Relaxed point defects in Sr3Lu4O9 (R32)

Each is one defect in a periodic cell, named by the atoms that it adds and removes. Nearby atoms may have rearranged, and its site needn't be the most stable one. Unless it was free, the lattice is the bulk crystal's, which may come from another functional.

One interstitial He atom (HeLu12O27Sr9), relaxed in r2SCAN with the lattice free:
49
Lattice="0.0043 -3.3915 8.2773 -0.0052 -10.1467 0.0114 8.79 -5.0688 0.0122" pbc="T T T"
O 7.049 -12.24 0.032
O 3.403 -10.132 0.048
O 1.174 -8.033 0.032
O 1.216 -2.096 0.017
Sr 5.838 -10.14 0.442
Sr 8.77 -15.221 0.46
Lu 5.819 -13.541 1.304
Lu 2.903 -8.411 1.283
Lu 0.012 -3.393 1.273
Sr 5.818 -6.722 1.922
Sr 2.905 -11.88 2.002
Sr 8.785 -11.806 2.007
O 7.537 -13.927 2.686
O 5.365 -11.864 2.678
O 1.758 -9.723 2.727
O 7.56 -9.682 2.672
O 4.571 -8.836 2.712
O 8.294 -6.772 2.659
O 2.377 -6.873 2.827
O 4.717 -4.604 2.785
O 1.605 -3.757 2.788
Lu 8.782 -15.214 3.915
Lu 5.827 -10.149 3.897
Lu 2.922 -5.078 3.882
He 6.26 -7.468 4.133
Lu 5.845 -13.534 4.441
Lu 2.916 -8.468 4.386
Lu 8.787 -8.46 4.424
O 8.282 -16.811 5.504
O 4.567 -14.867 5.538
O 7.666 -13.954 5.498
O 5.268 -11.739 5.472
O 7.487 -9.836 5.461
O 1.777 -3.86 5.515
O 1.68 -9.775 5.586
O 4.672 -8.879 5.588
O 2.437 -6.757 5.63
Sr 2.9 -11.883 6.318
Sr 8.778 -11.825 6.32
Sr 5.86 -6.723 6.368
Lu 8.749 -15.234 7.024
Lu 5.871 -10.175 6.985
Lu 2.924 -5.044 7.013
Sr 2.922 -8.447 7.807
O 7.068 -11.432 8.283
O 4.133 -10.562 8.261
O 0.499 -8.464 8.252
O 6.347 -8.472 8.274
O 4.136 -6.352 8.275

One interstitial Cl atom (ClLu16O36Sr12, charge -1), loosely relaxed in r2SCAN:
65
Lattice="-5.8652 -3.3863 8.2244 0 6.7726 8.2244 -5.8652 3.3863 -8.2244" pbc="T T T"
Lu -5.821 3.257 -4.384
O -6.423 1.662 -2.751
O -4.155 3.585 -2.772
O -6.895 4.559 -2.825
Sr -8.796 1.618 -2.029
Sr -2.868 1.634 -2.026
Sr -6.015 6.798 -2.015
Lu -5.836 3.284 -1.344
O -7.731 2.923 -0.202
O -1.756 2.93 -0.088
O -5.514 5.041 -0.091
O -2.5 0.017 -0.041
O -4.714 8.012 -0.01
O -4.754 2.136 0.123
Sr -3.044 5.004 0.42
Sr -5.949 -0.008 0.519
Lu -8.958 1.671 1.2
Lu -2.967 1.665 1.229
Lu -5.872 6.712 1.255
Sr -6.414 3.453 1.761
O -4.028 6.155 2.488
O -1.408 0.836 2.638
O -7.232 1.216 2.6
O -10.003 0.531 2.721
O -4.163 0.455 2.664
O -9.215 3.342 2.669
O -2.571 3.285 2.654
O -7.088 5.594 2.738
O -6.113 8.221 2.787
Lu -5.89 0.107 3.879
Lu -2.759 5.032 3.904
Lu -8.854 5.114 3.856
Cl -5.051 3.366 4.035
Lu -2.81 1.66 4.281
Lu -8.84 1.68 4.365
Lu -5.872 6.629 4.402
O -4.014 6.278 5.389
O -6.335 -1.51 5.474
O -7.051 1.256 5.482
O -9.413 3.449 5.464
O -7.279 5.436 5.511
O -4.118 0.455 5.588
O -2.727 3.391 5.628
O -10.053 6.306 5.644
O -1.264 5.75 5.663
Sr -6.18 3.374 6.467
Lu -5.882 0.046 6.966
Lu -8.871 5.019 6.997
Lu -3.013 5.103 6.981
Sr -2.924 1.739 7.697
O -4.783 -1.351 8.186
O -4.748 4.672 8.173
O -8.37 6.721 8.25
O -5.346 1.69 8.294
O -1.74 3.901 8.31
O -7.673 3.738 8.378
Lu -5.789 3.399 9.585
Sr -5.988 -0.123 10.216
Sr -8.904 5.077 10.236
Sr -2.709 5.183 10.26
O -6.441 5.101 10.904
O -6.778 2.136 11.098
O -4.13 3.291 11.087
Lu -5.823 3.496 12.619
Sr -5.934 3.306 16.062

One interstitial Cl atom (ClLu16O36Sr12, charge +1), loosely relaxed in r2SCAN:
65
Lattice="-5.8652 -3.3863 8.2244 0 6.7726 8.2244 -5.8652 3.3863 -8.2244" pbc="T T T"
Sr -5.835 3.568 -7.704
Lu -5.869 3.516 -4.328
O -4.194 3.618 -2.766
O -6.433 1.769 -2.724
O -6.998 4.655 -2.676
Sr -8.855 1.801 -2.02
Sr -5.886 6.76 -2.02
Sr -2.84 1.679 -1.949
Lu -5.858 3.406 -1.24
O -8.361 0.099 -0.122
O -7.646 3.166 -0.105
O -5.294 5.142 -0.038
O -2.403 -0.011 0.059
O -4.828 1.949 0.126
O -1.84 2.917 0.065
Sr -2.862 5.153 0.377
Lu -5.84 6.938 1.133
Lu -8.714 1.813 1.196
Lu -3.011 1.596 1.386
Cl -6.109 1.137 1.622
Sr -5.973 3.915 2.029
O -4.385 6.209 2.643
O -6.149 8.617 2.58
O -7.437 0.502 2.745
O -10.098 0.86 2.69
O -1.255 1.511 2.746
O -7.252 6.07 2.663
O -3.67 3.211 2.807
O -8.247 3.192 2.853
O -3.717 0.12 3.043
Lu -8.731 5.05 3.812
Lu -3.026 5.027 3.858
Lu -5.69 -0.19 4.001
Lu -5.88 6.892 4.229
Lu -8.774 1.667 4.413
Lu -2.916 1.699 4.418
O -1.303 5.328 5.34
O -9.762 6.457 5.298
O -6.949 1.166 5.383
O -9.426 3.496 5.394
O -7.031 5.407 5.416
O -4.091 6.399 5.479
O -6.246 -1.694 5.572
O -3.453 3.448 5.583
O -4.228 0.525 5.709
Sr -5.882 3.28 6.156
Lu -8.872 5.144 6.867
Lu -2.864 5.12 6.945
Lu -5.967 -0.021 7.038
Sr -5.913 6.558 7.422
Sr -3.105 1.771 7.805
O -5.602 1.738 8.146
O -1.697 3.783 8.122
O -10.54 4.845 8.15
O -7.604 3.989 8.21
O -4.586 4.584 8.184
O -4.631 -1.066 8.363
Lu -5.901 3.407 9.445
Sr -2.911 4.843 10.21
Sr -8.676 5.222 10.166
Sr -5.845 0.152 10.269
O -7.34 2.134 10.691
O -4.511 2.386 10.875
O -6.148 4.822 11.07
Lu -5.818 3.269 12.595

One interstitial Cl atom (ClLu16O36Sr12, atomic moments summing to 0.9 μB), loosely relaxed in r2SCAN:
65
Lattice="-5.8652 -3.3863 8.2244 0 6.7726 8.2244 -5.8652 3.3863 -8.2244" pbc="T T T"
Lu -6.043 3.322 -4.194
O -3.634 2.918 -4.075
O -4.619 4.395 -2.777
O -7.351 4.353 -2.559
O -6.109 1.743 -2.541
Sr -3 1.695 -2.058
Sr -8.702 1.76 -2.149
Sr -5.703 6.668 -2.032
Lu -5.812 3.459 -1.148
O -8.239 0.097 -0.094
O -4.753 8.043 -0.14
O -4.547 2.161 -0.024
O -7.645 7.079 0.011
O -7.461 3.094 0.097
O -5.298 5.136 0.085
Sr -2.896 5.106 0.511
Lu -8.717 1.819 1.104
Lu -2.846 1.657 1.226
Lu -5.918 6.835 1.276
Cl -10.767 0.365 1.793
Sr -5.822 3.302 2.031
O -4.159 0.545 2.629
O -3.437 3.412 2.621
O -7.309 1.18 2.651
O -4.133 6.493 2.675
O -9.351 3.214 2.754
O -6.84 5.376 2.844
O -1.361 1.472 2.933
O -6.693 8.271 2.959
Lu -5.898 -0.023 3.767
Lu -8.738 5.073 3.815
Lu -2.919 5.088 3.86
Lu -3.038 1.707 4.305
Lu -8.748 1.722 4.353
Lu -5.804 6.77 4.355
O -4.286 0.299 5.347
O -6.938 1.319 5.373
O -6.439 -1.706 5.485
O -3.507 3.438 5.494
O -9.097 3.567 5.454
O -1.197 5.362 5.46
O -4.02 6.289 5.503
O -9.957 6.383 5.475
O -7.098 5.633 5.621
Sr -5.976 3.451 6.189
Lu -5.913 0.042 6.848
Lu -2.881 5.027 6.942
Lu -8.803 5.124 6.979
Sr -2.991 1.631 7.731
Sr -5.825 6.825 7.791
O -4.439 -1.054 7.94
O -5.413 1.748 8.085
O -4.656 4.701 8.144
O -7.518 -0.408 8.226
O -2.359 6.745 8.176
O -7.61 3.859 8.279
Lu -5.815 3.393 9.395
Sr -5.821 -0.01 10.131
Sr -3.047 5.1 10.149
Sr -8.666 5.162 10.248
O -7.041 2.125 10.847
O -4.201 2.949 10.896
O -6.276 4.941 10.926
Lu -5.841 3.343 12.457
Sr -5.846 3.451 15.667

One interstitial Cu atom (CuLu12O27Sr9, net moment 1 μB), relaxed in r2SCAN with the lattice free:
49
Lattice="0.0932 -3.3983 8.2999 -8.8336 -5.0939 -0.0994 0.0106 -10.2064 -0.0048" pbc="T T T"
O -7.619 -13.152 -0.086
O -4.68 -12.295 -0.018
O -4.669 -8.072 -0.008
O -1.706 -7.255 0.008
O -2.434 -10.257 0.125
Sr -8.797 -15.289 0.433
Lu -8.807 -8.495 1.143
Lu -5.916 -13.553 1.217
Lu -2.991 -8.497 1.317
Sr -2.879 -12.067 1.905
Sr -5.846 -6.75 1.919
Sr -0.091 -6.737 1.959
O -7.081 -14.87 2.614
O -7.213 -8.79 2.626
O -0.44 -1.675 2.648
O -6.586 -12.001 2.721
O -1.258 -8.855 2.722
O -4.311 -3.821 2.733
O -3.374 -6.84 2.787
O -1.15 -4.543 2.784
O -4.149 -9.633 2.891
Lu -6.079 -10.179 3.692
Lu 0.024 -10.157 3.919
Lu -2.944 -5.02 3.888
Lu -5.812 -13.54 4.338
Cu -3.647 -10.982 4.355
Lu -2.805 -8.374 4.424
Lu 0.032 -3.311 4.391
O -6.952 -8.98 5.376
O -7.052 -14.871 5.499
O -6.3 -11.79 5.527
O -0.32 -11.736 5.509
O -1.004 -8.8 5.57
O -3.361 -6.688 5.59
O -1.306 -4.551 5.552
O -4.146 -14.102 5.653
O -3.905 -9.68 5.814
Sr -8.745 -11.743 6.21
Sr -5.87 -6.796 6.249
Sr -2.585 -12.144 6.479
Lu -8.717 -15.252 6.927
Lu -5.776 -10.174 6.942
Lu -2.866 -5.116 7.037
Sr -5.777 -13.582 7.76
Sr -2.883 -8.555 7.906
O -8.209 -13.569 8.183
O -7.519 -10.571 8.198
O -5.349 -8.455 8.231
O -1.623 -6.43 8.244

One interstitial Na atom (Lu16NaO36Sr12, charge +1), relaxed in r2SCAN:
65
Lattice="-5.8652 -3.3863 8.2244 0 6.7726 8.2244 -5.8652 3.3863 -8.2244" pbc="T T T"
Sr -5.9 3.343 -7.793
Lu -5.841 3.409 -4.352
O -6.397 1.816 -2.777
O -4.121 3.732 -2.798
O -6.912 4.686 -2.775
Sr -8.786 1.723 -2.012
Sr -5.953 6.86 -1.957
Sr -2.954 1.593 -1.945
Lu -5.861 3.395 -1.263
O -4.684 2.102 0.018
O -7.589 3.064 -0.035
O -5.165 5.064 0.017
O -2.455 0.048 0.083
O -7.51 7.222 0.079
Sr -5.797 -0.023 0.442
Sr -8.802 5.161 0.419
Lu -8.793 1.706 1.123
Lu -2.945 1.779 1.291
Lu -5.766 6.759 1.282
Na -2.956 5.027 1.46
Sr -5.88 3.389 2.003
O -9.981 0.494 2.605
O -7.146 1.263 2.6
O -9.227 3.34 2.601
O -7.042 5.552 2.648
O -4.122 0.466 2.666
O -1.253 1.321 2.668
O -6.293 8.442 2.661
O -4.172 6.411 2.845
O -3.473 3.328 2.862
Lu -5.868 0.019 3.871
Lu -8.789 5.075 3.861
Lu -8.79 1.703 4.123
Lu -2.926 5.084 4.118
Lu -2.904 1.694 4.417
Lu -5.868 6.772 4.408
O -6.463 -1.545 5.439
O -7.008 1.356 5.42
O -9.381 3.433 5.412
O -7.133 5.348 5.424
O -9.875 6.377 5.437
O -4.223 0.338 5.454
O -3.301 3.443 5.625
O -1.3 5.568 5.607
O -4.147 6.249 5.613
Sr -5.736 3.443 6.273
Lu -8.777 5.12 6.942
Lu -5.86 0 6.961
Lu -2.92 5.093 7.121
Sr -8.783 1.736 7.153
O -4.707 -1.323 8.193
O -7.664 -0.224 8.238
O -5.339 1.67 8.234
O -7.648 3.692 8.198
O -10.471 4.699 8.227
O -8.214 6.768 8.184
O -4.628 4.615 8.325
Lu -5.925 3.33 9.507
Sr -5.839 0.017 10.223
Sr -8.79 5.092 10.218
Sr -2.919 5.072 10.318
O -4.208 2.948 10.885
O -6.342 5.033 10.888
O -7.031 2.121 11.061
Lu -5.862 3.421 12.633

One interstitial Na atom (Lu16NaO36Sr12, charge -1), loosely relaxed in r2SCAN:
65
Lattice="-5.8652 -3.3863 8.2244 0 6.7726 8.2244 -5.8652 3.3863 -8.2244" pbc="T T T"
Lu -5.714 3.415 -4.385
O -6.254 1.856 -2.815
O -4.118 3.87 -2.679
O -6.967 4.697 -2.662
Sr -8.63 1.514 -1.989
Sr -3.005 1.731 -1.973
Sr -5.759 6.79 -2.033
Lu -5.796 3.385 -1.29
O -7.569 2.98 -0.057
O -5.386 5.148 -0.074
O -10.479 2.089 0.01
O -4.61 2.137 0.032
O -8.273 -0.012 0.123
Sr -2.958 5.057 0.382
Sr -5.859 0.064 0.518
Lu -5.897 6.861 1.169
Lu -2.899 1.611 1.271
Lu -8.769 1.728 1.29
Sr -6.036 3.713 1.869
O -4.241 6.165 2.475
O -6.9 1.291 2.617
O -7.303 5.942 2.56
O -4.036 0.228 2.689
O -6.091 8.443 2.688
O -9.743 0.474 2.831
O -1.221 1.315 2.754
O -3.514 3.122 2.759
O -9.311 3.293 2.774
Lu -3.089 4.951 3.843
Lu -5.826 -0.192 3.87
Lu -8.736 5.07 3.896
Na -5.326 2.461 4.077
Lu -5.885 6.713 4.289
Lu -2.808 1.558 4.364
Lu -8.627 1.781 4.4
O -6.792 1.227 5.421
O -1.377 5.278 5.411
O -4.009 6.383 5.363
O -4.092 0.2 5.486
O -6.434 -1.702 5.563
O -3.555 3.248 5.595
O -9.148 3.501 5.582
O -7.46 5.985 5.557
O -10.245 6.26 5.716
Sr -6.088 3.584 6.372
Lu -3.028 5.075 6.904
Lu -5.828 -0.006 6.961
Lu -8.831 5.125 7.028
Sr -2.913 1.706 7.728
O -1.727 3.829 8.082
O -2.445 6.747 8.147
O -5.342 1.696 8.206
O -10.557 4.76 8.215
O -7.538 -0.45 8.254
O -7.643 3.801 8.307
O -4.69 4.689 8.284
Lu -5.883 3.338 9.53
Sr -5.819 -0.023 10.187
Sr -2.823 4.877 10.186
Sr -8.929 5.058 10.242
O -7.159 2.018 10.827
O -6.525 4.931 10.966
O -4.335 3.034 11.101
Lu -5.988 3.287 12.602
Sr -5.879 3.429 16.028

One interstitial Na atom (Lu16NaO36Sr12, atomic moments summing to 0.3 μB), loosely relaxed in r2SCAN:
65
Lattice="-5.8652 -3.3863 8.2244 0 6.7726 8.2244 -5.8652 3.3863 -8.2244" pbc="T T T"
Sr -5.895 3.331 -7.784
Lu -5.861 3.391 -4.348
O -4.116 3.742 -2.819
O -6.893 4.706 -2.774
O -6.268 1.806 -2.72
Sr -8.784 1.711 -2.118
Sr -2.992 1.58 -1.961
Sr -5.938 6.9 -1.965
Lu -5.858 3.413 -1.26
O -4.669 2.125 0.013
O -7.578 3.079 -0.032
O -5.132 5.065 0.021
O -2.454 0.064 0.075
O -7.503 7.202 0.072
Sr -5.778 -0.004 0.448
Sr -8.82 5.158 0.436
Lu -8.789 1.705 1.089
Lu -2.935 1.797 1.286
Lu -5.763 6.74 1.282
Na -2.935 5.053 1.458
Sr -5.867 3.365 2.008
O -10.001 0.518 2.59
O -4.176 0.549 2.63
O -7.155 1.247 2.589
O -9.208 3.346 2.589
O -7.031 5.529 2.644
O -6.218 8.442 2.627
O -1.245 1.327 2.65
O -3.455 3.341 2.866
O -4.167 6.409 2.855
Lu -5.851 0.013 3.877
Lu -8.795 5.097 3.873
Lu -8.789 1.705 4.105
Lu -2.926 5.088 4.127
Lu -2.897 1.673 4.41
Lu -5.889 6.779 4.406
O -6.478 -1.541 5.448
O -7.02 1.353 5.403
O -9.371 3.418 5.401
O -7.133 5.335 5.44
O -4.272 0.445 5.505
O -9.953 6.262 5.501
O -3.279 3.444 5.625
O -1.318 5.596 5.619
O -4.162 6.223 5.619
Sr -5.714 3.413 6.26
Lu -5.871 -0.004 6.964
Lu -8.767 5.096 6.957
Sr -8.784 1.718 7.134
Lu -2.922 5.09 7.144
O -4.721 -1.322 8.194
O -7.67 -0.203 8.241
O -5.358 1.673 8.234
O -7.682 3.648 8.223
O -10.472 4.687 8.231
O -8.2 6.747 8.19
O -4.66 4.612 8.305
Lu -5.939 3.336 9.509
Sr -5.823 0.027 10.229
Sr -8.815 5.106 10.227
Sr -2.92 5.086 10.378
O -4.24 2.885 10.855
O -6.365 5.037 10.878
O -7.027 2.12 11.08
Lu -5.846 3.433 12.635

One O vacancy (Lu16O35Sr12), relaxed in r2SCAN:
63
Lattice="-5.8652 -3.3863 8.2244 0 6.7726 8.2244 0 0 -24.6732" pbc="T T T"
O -1.135 1.324 -19.18
O -1.762 -0.4 -16.511
O -1.665 3.831 -16.51
Lu -2.961 -1.629 -15.186
O -0.463 5.074 -13.839
O -3.578 -0.124 -13.625
Lu -5.848 -3.354 -12.603
Lu -3.022 1.678 -12.589
Lu -0.01 3.448 -12.045
O -1.364 2.169 -11.013
O -0.563 5.248 -11.046
O -4.173 2.863 -10.944
O -3.347 0.005 -10.84
Sr -0.029 0.087 -10.262
Sr -5.835 0.078 -10.242
Sr -2.938 5.009 -10.206
Lu -2.931 1.747 -9.482
Lu -0.017 6.759 -9.51
Sr -2.922 -1.625 -8.659
O -1.67 0.473 -8.275
O -5.353 -1.713 -8.247
O -4.609 1.228 -8.196
O -2.462 3.413 -8.189
Sr -5.847 3.337 -7.807
Sr -0.021 3.332 -7.817
Lu -5.855 -0.025 -6.993
Sr -2.915 1.616 -6.241
O -0.457 1.721 -5.644
O -1.249 4.734 -5.557
O -4.318 -0.394 -5.469
O -4.056 3.772 -5.528
Lu -2.978 -1.698 -4.404
Lu -0.051 0.002 -3.87
Lu -2.916 5.071 -3.883
O -0.584 1.813 -2.838
O -4.098 -0.455 -2.74
O -4.176 3.772 -2.698
O -1.129 4.669 -2.733
Sr -2.949 1.663 -1.981
Lu -2.922 -1.659 -1.286
Lu -0.009 3.35 -1.295
O -1.761 3.01 -0.06
O -4.603 -2.123 0.002
O -2.4 0.012 -0.009
O -4.685 2.069 -0.011
Lu -2.923 1.711 1.228
Sr -5.796 3.356 1.924
Sr -0.06 3.475 1.942
O -1.233 1.32 2.649
O -4.087 0.439 2.672
O -1.247 5.638 2.675
O -3.428 3.266 2.757
Lu -5.859 0.02 3.845
Lu -2.925 1.684 4.333
O -1.327 5.404 5.403
O -4.164 0.328 5.499
O -3.454 3.386 5.563
Sr -2.938 1.749 7.783
O -4.702 -1.299 8.24
O -5.379 1.685 8.163
Lu -5.854 3.365 9.447
Sr -2.932 5.013 10.194
O -4.287 2.988 10.984
